Relaxed structures: Fm-3m BaF2(110) on Fm-3m PbSe(110)

3 cells of BaF2(110) on 3 of PbSe(110), with [1-1-2] along [1-1-2]; the film is strained by −0.2% and −0.2% in the plane and +0.3% along its normal. The learned potential PET-MAD placed the film on the substrate, for up to three pairs of terminations. DFT then relaxed up to 6 Å on each side of the interface, with the rest of the substrate held and the rest of the film rigid, and the same atoms of each slab alone.

The interface (27 Ba, 54 F, 33 Pb and 33 Se atoms), relaxed in r2SCAN+rVV10:
147
Lattice="4.3452 6.145 0 -8.6904 6.145 0 0 0 56" pbc="T T F"
Pb 0.002 0.197 7.106
Se -0.003 2.987 7.068
Pb -4.344 6.342 7.106
Pb 0.002 6.342 7.106
Se -4.348 9.132 7.068
Se -0.003 9.132 7.068
Pb -2.175 3.083 9.012
Pb 2.17 3.083 9.012
Se -6.516 6.138 9.036
Se -2.171 6.138 9.036
Se 2.174 6.138 9.036
Pb -2.175 9.228 9.012
Pb 0.001 0.026 11.419
Se 0.002 3.039 11.42
Pb -4.344 6.171 11.419
Pb 0.001 6.171 11.419
Se -4.343 9.184 11.42
Se 0.002 9.185 11.42
Pb -2.173 3.072 13.502
Pb 2.173 3.073 13.502
Se -6.518 6.145 13.502
Se -2.173 6.145 13.502
Se 2.173 6.145 13.502
Pb -2.173 9.217 13.502
Pb 0 0 15.674
Se -4.345 3.072 15.674
Se 0 3.072 15.674
Pb -4.345 6.145 15.674
Pb 0 6.145 15.674
Se -4.345 9.217 15.674
Pb -2.173 3.072 17.847
Pb 2.173 3.073 17.847
Se -6.518 6.145 17.847
Se -2.173 6.145 17.847
Se 2.173 6.145 17.847
Pb -2.173 9.217 17.847
Pb 0 0 20.02
Se -4.345 3.072 20.02
Se 0 3.072 20.02
Pb -4.345 6.145 20.02
Pb 0 6.145 20.02
Se -4.345 9.217 20.02
Pb -2.173 3.072 22.192
Pb 2.173 3.073 22.192
Se -6.518 6.145 22.192
Se -2.173 6.145 22.192
Se 2.173 6.145 22.192
Pb -2.173 9.217 22.192
Se 0.016 3.053 24.307
Pb -8.645 6.171 24.27
Pb -4.348 6.182 24.305
Pb -0.037 6.206 24.264
Se -4.344 9.179 24.282
Se -0.009 9.215 24.29
Se 2.161 6.158 26.499
Pb -2.081 3.192 26.617
Se -6.578 6.126 26.649
Pb -2.215 9.247 26.615
Se -2.074 6.182 26.684
Pb -6.55 9.153 26.689
Pb 4.249 6.08 28.395
Pb 0.112 6.499 28.449
Se -0.001 2.97 28.617
Se -4.341 3.143 28.574
Se -4.332 9.148 28.699
Pb -4.251 6.262 29.079
F -2.805 6.579 30.963
F -5.604 5.827 31.076
Ba -2.051 9.264 31.353
Ba -0.613 4.993 31.607
Ba -7.82 7.354 31.625
F -1.29 2.545 31.715
F 1.542 3.669 31.684
F -0.158 7.522 31.693
F -3.929 10.985 31.729
F -5.017 3.689 33.535
F -3.424 8.659 33.528
Ba -2.862 2.037 33.631
Ba -4.226 6.179 33.559
Ba -5.588 10.318 33.629
F -0.595 0.596 33.721
F -2.11 4.66 33.663
F 0.837 5.614 33.71
F -6.335 7.711 33.682
F -1.349 2.594 35.832
F 1.592 3.62 35.834
F -5.635 5.665 35.776
F -2.807 6.691 35.78
Ba -2.05 9.25 35.8
Ba -0.612 5.138 35.85
Ba -7.835 7.219 35.854
F 0.086 7.715 35.852
F -4.185 10.784 35.85
F -0.6 0.544 38.012
Ba -2.773 2.08 38.012
F -4.945 3.617 38.012
F -2.049 4.641 38.012
F 0.848 5.665 38.012
Ba -4.221 6.177 38.012
F -6.394 7.713 38.012
F -3.497 8.738 38.012
Ba -5.67 10.274 38.012
F -1.324 2.592 40.194
F 1.572 3.617 40.194
Ba -0.6 5.153 40.194
F -5.67 5.665 40.194
F -2.773 6.689 40.194
Ba -7.842 7.201 40.194
F 0.124 7.713 40.194
Ba -2.049 9.25 40.194
F -4.221 10.786 40.194
F -0.6 0.544 42.376
Ba -2.773 2.08 42.376
F -4.945 3.617 42.376
F -2.049 4.641 42.376
F 0.848 5.665 42.376
Ba -4.221 6.177 42.376
F -6.394 7.713 42.376
F -3.497 8.738 42.376
Ba -5.67 10.274 42.376
Ba -0.601 5.152 44.544
Ba -7.843 7.201 44.544
Ba -2.049 9.249 44.544
F -1.331 2.588 44.578
F 1.584 3.619 44.579
F -5.658 5.667 44.579
F -2.779 6.684 44.578
F 0.135 7.716 44.579
F -4.227 10.781 44.578
F -0.585 0.545 46.744
F -4.958 3.608 46.742
F -2.034 4.642 46.744
F 0.836 5.656 46.742
F -6.406 7.705 46.742
F -3.482 8.739 46.744
Ba -2.773 2.076 46.822
Ba -4.221 6.173 46.822
Ba -5.669 10.27 46.822
Ba -0.6 5.146 48.802
Ba -7.841 7.194 48.802
Ba -2.048 9.242 48.802
F -1.218 2.621 48.889
F 1.468 3.572 48.883
F -5.774 5.62 48.883
F -2.667 6.718 48.889
F 0.02 7.669 48.883
F -4.115 10.815 48.889

The strained slab of Fm-3m BaF2(110) alone (27 Ba and 54 F atoms), relaxed in r2SCAN+rVV10:
81
Lattice="4.3452 6.145 0 -8.6904 6.145 0 0 0 30.72" pbc="T T F"
F -1.216 2.62 6.681
F 1.494 3.579 6.682
Ba -0.585 5.148 6.748
F -5.747 5.627 6.682
F -2.665 6.717 6.681
Ba -7.827 7.196 6.748
F 0.046 7.675 6.682
Ba -2.034 9.245 6.748
F -4.113 10.813 6.681
Ba -2.758 2.077 8.743
Ba -4.207 6.173 8.743
Ba -5.655 10.27 8.743
F -0.57 0.545 8.814
F -4.945 3.608 8.814
F -2.019 4.642 8.814
F 0.849 5.656 8.814
F -6.393 7.704 8.814
F -3.467 8.739 8.814
F -1.316 2.588 10.982
F 1.594 3.617 10.982
Ba -0.586 5.151 11.011
F -5.648 5.666 10.982
F -2.765 6.685 10.982
Ba -7.828 7.199 11.011
F 0.146 7.714 10.982
Ba -2.034 9.248 11.011
F -4.213 10.781 10.982
F -0.586 0.544 13.178
Ba -2.759 2.08 13.178
F -4.932 3.616 13.178
F -2.035 4.641 13.178
F 0.862 5.665 13.178
Ba -4.207 6.177 13.178
F -6.38 7.713 13.178
F -3.483 8.737 13.178
Ba -5.656 10.274 13.178
F -1.311 2.592 15.36
F 1.586 3.616 15.36
Ba -0.586 5.153 15.36
F -5.656 5.665 15.36
F -2.759 6.689 15.36
Ba -7.828 7.201 15.36
F 0.138 7.713 15.36
Ba -2.035 9.249 15.36
F -4.207 10.786 15.36
F -0.586 0.544 17.542
Ba -2.759 2.08 17.542
F -4.932 3.616 17.542
F -2.035 4.641 17.542
F 0.862 5.665 17.542
Ba -4.207 6.177 17.542
F -6.38 7.713 17.542
F -3.483 8.737 17.542
Ba -5.656 10.274 17.542
F -1.317 2.587 19.743
F 1.598 3.619 19.744
Ba -0.587 5.152 19.71
F -5.644 5.667 19.744
F -2.765 6.684 19.743
Ba -7.829 7.2 19.71
F 0.149 7.715 19.744
Ba -2.035 9.249 19.71
F -4.214 10.781 19.743
F -0.572 0.545 21.909
F -4.944 3.608 21.908
F -2.02 4.642 21.909
F 0.85 5.656 21.908
F -6.392 7.704 21.908
F -3.468 8.738 21.909
Ba -2.759 2.076 21.987
Ba -4.207 6.173 21.987
Ba -5.656 10.27 21.987
F 1.482 3.572 24.049
Ba -0.586 5.146 23.968
F -5.76 5.62 24.049
Ba -7.828 7.194 23.968
F 0.034 7.669 24.049
Ba -2.034 9.242 23.968
F -1.204 2.621 24.054
F -2.653 6.718 24.054
F -4.101 10.814 24.054
